Relaxed structures: I4/mmm MoSi2(110) on Pnma Sn2S3(001)

4 cells of MoSi2(110) on 2 of Sn2S3(001), with [001] along [010]; the film is strained by −1.0% and −3.9% in the plane and +0.7% along its normal. The learned potential PET-MAD placed the film on the substrate, for up to three pairs of terminations. DFT then relaxed up to 6 Å on each side of the interface, with the rest of the substrate held and the rest of the film rigid, and the same atoms of each slab alone.

The interface (24 Mo, 48 S, 48 Si and 32 Sn atoms), relaxed in r2SCAN+rVV10:
152
Lattice="7.5103 0 0 0 8.9544 0 0 0 53.76" pbc="T T F"
S 2.814 7.045 6.543
S 6.569 7.045 6.543
Sn 0.939 8.735 7.257
Sn 4.694 8.735 7.257
S 0.934 4.22 8.012
S 4.69 4.22 8.012
Sn 2.815 5.845 8.749
Sn 6.57 5.845 8.749
S 2.813 1.445 9.526
S 6.568 1.445 9.526
S 0.938 7.45 9.551
S 4.693 7.45 9.551
Sn 0.938 3.029 10.275
Sn 4.693 3.029 10.275
S 2.816 4.663 11.04
S 6.571 4.663 11.04
Sn 2.816 0.17 11.92
Sn 6.572 0.17 11.92
S 0.939 1.918 12.539
S 4.694 1.918 12.539
S 0.939 6.395 13.606
S 4.694 6.395 13.606
Sn 2.816 4.647 14.225
Sn 6.572 4.647 14.225
S 2.816 0.178 15.097
S 6.572 0.178 15.097
Sn 0.939 7.49 15.866
Sn 4.694 7.49 15.866
S 0.939 3.023 16.543
S 4.694 3.023 16.543
S 2.816 5.931 16.653
S 6.572 5.931 16.653
Sn 2.816 1.464 17.33
Sn 6.572 1.464 17.33
S 0.939 8.777 18.1
S 4.694 8.777 18.1
Sn 0.939 4.308 18.972
Sn 4.694 4.308 18.972
S 2.816 2.559 19.59
S 6.572 2.559 19.59
S 2.816 7.037 20.658
S 6.572 7.037 20.658
Sn 0.939 8.785 21.276
Sn 4.694 8.785 21.276
S 0.939 4.3 22.148
S 4.694 4.3 22.148
Sn 2.816 5.942 22.918
Sn 6.572 5.942 22.918
S 2.816 1.454 23.595
S 6.572 1.454 23.595
S 0.939 7.5 23.704
S 4.694 7.5 23.704
Sn 0.939 3.013 24.381
Sn 4.694 3.013 24.381
S 2.816 4.655 25.151
S 6.572 4.655 25.151
Sn 2.816 0.17 26.023
Sn 6.572 0.17 26.023
S 0.939 1.918 26.642
S 4.694 1.918 26.642
S 0.939 6.395 27.709
S 4.694 6.395 27.709
Sn 2.816 4.647 28.328
Sn 6.572 4.647 28.328
S 6.569 0.227 29.164
S 2.814 0.257 29.189
Sn 0.959 7.59 29.931
Sn 4.666 7.588 29.93
S 0.892 3.024 30.642
S 4.729 3.014 30.625
S 6.57 5.98 30.679
S 2.82 5.942 30.77
Sn 6.567 1.362 31.451
Sn 2.809 1.452 31.533
S 0.919 8.675 32.256
S 4.701 8.681 32.258
Sn 0.749 4.662 32.732
Sn 4.778 4.707 32.66
S 2.8 3.295 33.533
S 6.576 2.555 33.641
Si 0.314 8.145 35.83
Si 5.424 8.142 35.828
Si 1.646 1.362 35.937
Si 4.088 1.365 35.935
Mo 6.623 1.49 35.91
Mo 2.866 3.622 35.928
Si 1.662 5.922 35.871
Si 4.079 5.919 35.859
Si 0.347 3.712 36.017
Si 5.388 3.716 36.003
Mo 6.629 5.879 35.959
Mo 2.869 8.137 35.973
Si 0.351 1.413 38.17
Mo 2.869 1.422 38.197
Si 5.387 1.413 38.168
Si 1.632 3.654 38.199
Si 4.108 3.654 38.198
Mo 6.624 3.654 38.221
Si 0.354 5.902 38.158
Mo 2.87 5.879 38.187
Si 5.384 5.902 38.157
Si 1.627 8.127 38.153
Si 4.111 8.127 38.153
Mo 6.624 8.143 38.173
Mo 2.869 8.132 40.45
Si 1.625 1.415 40.473
Si 4.114 1.415 40.472
Mo 6.624 1.414 40.464
Si 0.357 3.656 40.481
Mo 2.869 3.656 40.469
Si 5.382 3.656 40.482
Si 1.625 5.895 40.466
Si 4.114 5.895 40.466
Mo 6.625 5.898 40.456
Si 0.358 8.134 40.459
Si 5.381 8.133 40.459
Si 0.36 1.419 42.746
Mo 2.869 1.417 42.745
Si 5.379 1.416 42.745
Si 1.624 3.654 42.745
Si 4.115 3.658 42.746
Mo 6.625 3.655 42.745
Si 0.36 5.896 42.746
Mo 2.869 5.894 42.745
Si 5.379 5.893 42.745
Si 1.624 8.131 42.745
Si 4.115 8.135 42.746
Mo 6.625 8.132 42.745
Si 1.62 1.418 45.031
Si 4.117 1.418 45.031
Mo 6.624 1.417 44.994
Si 0.362 3.657 45.031
Mo 2.868 3.656 44.994
Si 5.375 3.657 45.031
Si 1.62 5.896 45.031
Si 4.117 5.895 45.031
Mo 6.624 5.894 44.994
Si 0.362 8.134 45.031
Mo 2.868 8.133 44.994
Si 5.375 8.134 45.031
Mo 2.868 1.42 47.206
Mo 6.623 3.659 47.206
Mo 2.868 5.897 47.206
Mo 6.623 8.136 47.206
Si 0.335 1.419 47.294
Si 5.399 1.422 47.297
Si 1.644 3.66 47.297
Si 4.09 3.657 47.294
Si 0.335 5.896 47.294
Si 5.399 5.899 47.297
Si 1.644 8.137 47.297
Si 4.09 8.134 47.294

The strained slab of I4/mmm MoSi2(110) alone (24 Mo and 48 Si atoms), relaxed in r2SCAN+rVV10:
72
Lattice="7.5103 0 0 0 8.9544 0 0 0 25.6" pbc="T T F"
Si 1.668 1.418 7.083
Si 4.067 1.417 7.083
Si 0.312 3.656 7.084
Si 5.423 3.656 7.084
Si 1.668 5.895 7.084
Si 4.067 5.895 7.083
Si 0.312 8.133 7.084
Si 5.423 8.133 7.083
Mo 6.623 1.417 7.163
Mo 2.868 3.656 7.163
Mo 6.623 5.895 7.163
Mo 2.868 8.133 7.163
Si 0.352 1.418 9.351
Mo 2.868 1.418 9.392
Si 5.385 1.418 9.351
Si 1.63 3.656 9.351
Si 4.107 3.656 9.351
Mo 6.623 3.656 9.392
Si 0.352 5.895 9.351
Mo 2.868 5.895 9.392
Si 5.385 5.895 9.352
Si 1.63 8.133 9.352
Si 4.107 8.133 9.351
Mo 6.623 8.133 9.392
Si 1.623 1.417 11.653
Si 4.116 1.418 11.652
Mo 6.624 1.417 11.653
Si 0.361 3.656 11.653
Mo 2.869 3.656 11.653
Si 5.378 3.656 11.653
Si 1.623 5.894 11.653
Si 4.116 5.895 11.653
Mo 6.624 5.895 11.653
Si 0.361 8.133 11.653
Mo 2.869 8.133 11.653
Si 5.378 8.133 11.653
Si 0.361 1.419 13.932
Mo 2.87 1.417 13.931
Si 5.379 1.416 13.931
Si 1.624 3.655 13.931
Si 4.116 3.658 13.932
Mo 6.625 3.655 13.931
Si 0.361 5.896 13.932
Mo 2.87 5.894 13.931
Si 5.379 5.893 13.931
Si 1.624 8.132 13.931
Si 4.116 8.135 13.932
Mo 6.625 8.133 13.931
Si 1.621 1.419 16.217
Si 4.118 1.418 16.216
Mo 6.624 1.417 16.18
Si 0.363 3.657 16.216
Mo 2.869 3.656 16.18
Si 5.376 3.657 16.217
Si 1.621 5.896 16.217
Si 4.118 5.896 16.216
Mo 6.624 5.895 16.18
Si 0.363 8.134 16.216
Mo 2.869 8.133 16.18
Si 5.376 8.134 16.217
Mo 2.869 1.42 18.391
Mo 6.624 3.659 18.391
Mo 2.869 5.898 18.391
Mo 6.624 8.136 18.391
Si 0.335 1.419 18.48
Si 5.4 1.422 18.483
Si 1.645 3.66 18.483
Si 4.09 3.658 18.48
Si 0.335 5.896 18.48
Si 5.4 5.899 18.483
Si 1.645 8.138 18.483
Si 4.09 8.135 18.48
